Relaxed structures: Fm-3m CrN(100) on Fd-3m MgAl2O4(100)

2 cells of CrN(100) on 1 of MgAl2O4(100), with [01-1] along [011]; the film is strained by −1.1% and −4.5% in the plane and +3.1% along its normal. The learned potential PET-MAD placed the film on the substrate, for up to three pairs of terminations. DFT then relaxed up to 6 Å on each side of the interface, with the rest of the substrate held and the rest of the film rigid, and the same atoms of each slab alone.

The interface (18 Al, 44 Cr, 9 Mg, 44 N and 36 O atoms), relaxed in r2SCAN+rVV10:
151
Lattice="5.7005 0 0 0 5.7005 0 0 0 56" pbc="T T F"
O 1.285 3.203 7.038
O 4.088 4.568 7.586
Al 5.66 3.941 7.671
Mg 2.751 3.095 8.209
O 5.614 1.124 9.282
Al 4.183 5.614 9.321
O 2.785 1.272 9.388
O 0.094 4.374 9.412
Al 1.347 0.054 9.646
O 2.715 4.439 9.658
Mg 0.008 2.702 10.452
O 4.086 0.012 11.331
O 1.56 0.078 11.45
Al 2.87 1.448 11.474
Al 2.835 4.282 11.495
O 1.573 2.844 11.598
O 4.125 2.849 11.575
Mg 5.639 5.698 12.497
O 2.85 1.578 13.389
O 2.85 4.122 13.389
Al 1.425 2.85 13.497
Al 4.275 2.85 13.497
O 0 1.578 13.605
O 0 4.122 13.605
Mg 2.85 0 14.504
O 1.272 2.85 15.404
O 4.429 2.85 15.404
Al 0 1.425 15.512
Al 0 4.275 15.512
O 1.272 0 15.621
O 4.429 0 15.621
Mg 2.85 2.85 16.52
O 0 1.272 17.419
O 0 4.429 17.419
Al 1.425 0 17.528
Al 4.275 0 17.528
O 2.85 1.272 17.636
O 2.85 4.429 17.636
Mg 0 2.85 18.535
O 1.578 0 19.435
O 4.122 0 19.435
Al 2.85 1.425 19.543
Al 2.85 4.275 19.543
O 1.578 2.85 19.651
O 4.122 2.85 19.651
Mg 5.698 5.642 20.547
O 2.857 1.573 21.455
O 2.854 4.123 21.471
O 0.006 1.568 21.589
Al 1.434 2.853 21.561
Al 4.274 2.858 21.555
O 0.01 4.082 21.7
Mg 2.904 0.005 22.618
Al 5.684 1.327 23.386
O 1.265 2.753 23.47
O 4.431 2.774 23.525
O 4.538 5.669 23.609
Al 5.664 4.221 23.701
O 1.295 5.69 23.757
Mg 2.828 2.696 24.657
O 0.321 4.233 25.531
Al 1.612 5.471 25.582
O 2.681 1.137 25.678
Cr 0.011 4.068 27.485
Cr 2.897 1.266 27.578
Cr 2.902 4.069 27.634
N 1.446 5.522 27.571
N 1.441 2.66 27.712
N 4.306 2.667 27.66
N 4.308 5.515 27.701
Cr 5.69 1.278 27.751
N 0.144 1.238 29.705
N 2.981 1.242 29.736
Cr 1.562 2.675 29.712
Cr 4.408 2.674 29.707
N 0.128 4.093 29.706
Cr 1.562 5.506 29.693
Cr 4.406 5.511 29.698
N 2.978 4.091 29.75
Cr 0.242 1.243 31.829
Cr 3.104 1.242 31.789
N 1.668 2.666 31.843
N 4.522 2.668 31.833
Cr 0.251 4.092 31.79
Cr 3.102 4.093 31.809
N 1.669 5.519 31.803
N 4.522 5.517 31.842
N 0.358 1.242 33.902
N 3.209 1.242 33.902
Cr 1.783 2.668 33.902
Cr 4.634 2.668 33.902
N 0.358 4.093 33.902
N 3.209 4.093 33.902
Cr 1.783 5.518 33.902
Cr 4.634 5.518 33.902
Cr 0.462 1.242 36.039
Cr 3.312 1.242 36.039
N 1.887 2.668 36.039
N 4.737 2.668 36.039
Cr 0.462 4.093 36.039
Cr 3.312 4.093 36.039
N 1.887 5.518 36.039
N 4.737 5.518 36.039
N 0.565 1.242 38.176
N 3.415 1.242 38.176
Cr 1.99 2.668 38.176
Cr 4.84 2.668 38.176
N 0.565 4.093 38.176
N 3.415 4.093 38.176
Cr 1.99 5.518 38.176
Cr 4.84 5.518 38.176
Cr 0.668 1.242 40.313
Cr 3.518 1.242 40.313
N 2.093 2.668 40.313
N 4.943 2.668 40.313
Cr 0.668 4.093 40.313
Cr 3.518 4.093 40.313
N 2.093 5.518 40.313
N 4.943 5.518 40.313
N 0.771 1.242 42.45
N 3.621 1.242 42.45
Cr 2.196 2.668 42.45
Cr 5.046 2.668 42.45
N 0.771 4.093 42.45
N 3.621 4.093 42.45
Cr 2.196 5.518 42.45
Cr 5.046 5.518 42.45
Cr 0.874 1.242 44.586
Cr 3.725 1.242 44.586
N 2.3 2.668 44.586
N 5.15 2.668 44.586
Cr 0.874 4.093 44.586
Cr 3.725 4.093 44.586
N 2.3 5.518 44.586
N 5.15 5.518 44.586
N 0.978 1.242 46.723
N 3.828 1.242 46.723
Cr 2.403 2.668 46.723
Cr 5.253 2.668 46.723
N 0.978 4.093 46.723
N 3.828 4.093 46.723
Cr 2.403 5.518 46.723
Cr 5.253 5.518 46.723
Cr 1.081 1.242 48.86
Cr 3.931 1.242 48.86
N 2.506 2.668 48.86
N 5.356 2.668 48.86
Cr 1.081 4.093 48.86
Cr 3.931 4.093 48.86
N 2.506 5.518 48.86
N 5.356 5.518 48.86

The strained slab of Fm-3m CrN(100) alone (44 Cr and 44 N atoms), relaxed in r2SCAN+rVV10:
88
Lattice="5.7005 0 0 0 5.7005 0 0 0 34.56" pbc="T T F"
Cr 0.028 1.255 6.811
Cr 2.878 1.255 6.811
N 1.468 2.68 6.751
N 4.318 2.68 6.751
Cr 0.028 4.105 6.811
Cr 2.878 4.105 6.811
N 1.468 5.53 6.751
N 4.318 5.53 6.751
N 0.163 1.255 8.806
N 3.013 1.255 8.806
Cr 1.569 2.68 8.833
Cr 4.419 2.68 8.833
N 0.163 4.105 8.806
N 3.013 4.105 8.806
Cr 1.569 5.53 8.833
Cr 4.419 5.53 8.833
Cr 0.25 1.254 10.932
Cr 3.1 1.254 10.932
N 1.679 2.679 10.925
N 4.529 2.679 10.925
Cr 0.25 4.104 10.932
Cr 3.1 4.104 10.932
N 1.679 5.529 10.925
N 4.529 5.529 10.925
N 0.361 1.254 13.006
N 3.212 1.254 13.006
Cr 1.786 2.679 13.006
Cr 4.637 2.679 13.006
N 0.361 4.104 13.006
N 3.212 4.104 13.006
Cr 1.786 5.529 13.006
Cr 4.637 5.529 13.006
Cr 0.465 1.254 15.143
Cr 3.315 1.254 15.143
N 1.89 2.679 15.143
N 4.74 2.679 15.143
Cr 0.465 4.104 15.143
Cr 3.315 4.104 15.143
N 1.89 5.529 15.143
N 4.74 5.529 15.143
N 0.568 1.254 17.28
N 3.418 1.254 17.28
Cr 1.993 2.679 17.28
Cr 4.843 2.679 17.28
N 0.568 4.104 17.28
N 3.418 4.104 17.28
Cr 1.993 5.529 17.28
Cr 4.843 5.529 17.28
Cr 0.671 1.254 19.417
Cr 3.521 1.254 19.417
N 2.096 2.679 19.417
N 4.946 2.679 19.417
Cr 0.671 4.104 19.417
Cr 3.521 4.104 19.417
N 2.096 5.529 19.417
N 4.946 5.529 19.417
N 0.774 1.254 21.553
N 3.624 1.254 21.553
Cr 2.199 2.679 21.553
Cr 5.05 2.679 21.553
N 0.774 4.104 21.553
N 3.624 4.104 21.553
Cr 2.199 5.529 21.553
Cr 5.05 5.529 21.553
Cr 0.877 1.254 23.69
Cr 3.728 1.254 23.69
N 2.303 2.679 23.69
N 5.153 2.679 23.69
Cr 0.877 4.104 23.69
Cr 3.728 4.104 23.69
N 2.303 5.529 23.69
N 5.153 5.529 23.69
N 0.981 1.254 25.827
N 3.831 1.254 25.827
Cr 2.406 2.679 25.827
Cr 5.256 2.679 25.827
N 0.981 4.104 25.827
N 3.831 4.104 25.827
Cr 2.406 5.529 25.827
Cr 5.256 5.529 25.827
Cr 1.084 1.254 27.964
Cr 3.934 1.254 27.964
N 2.509 2.679 27.964
N 5.359 2.679 27.964
Cr 1.084 4.104 27.964
Cr 3.934 4.104 27.964
N 2.509 5.529 27.964
N 5.359 5.529 27.964
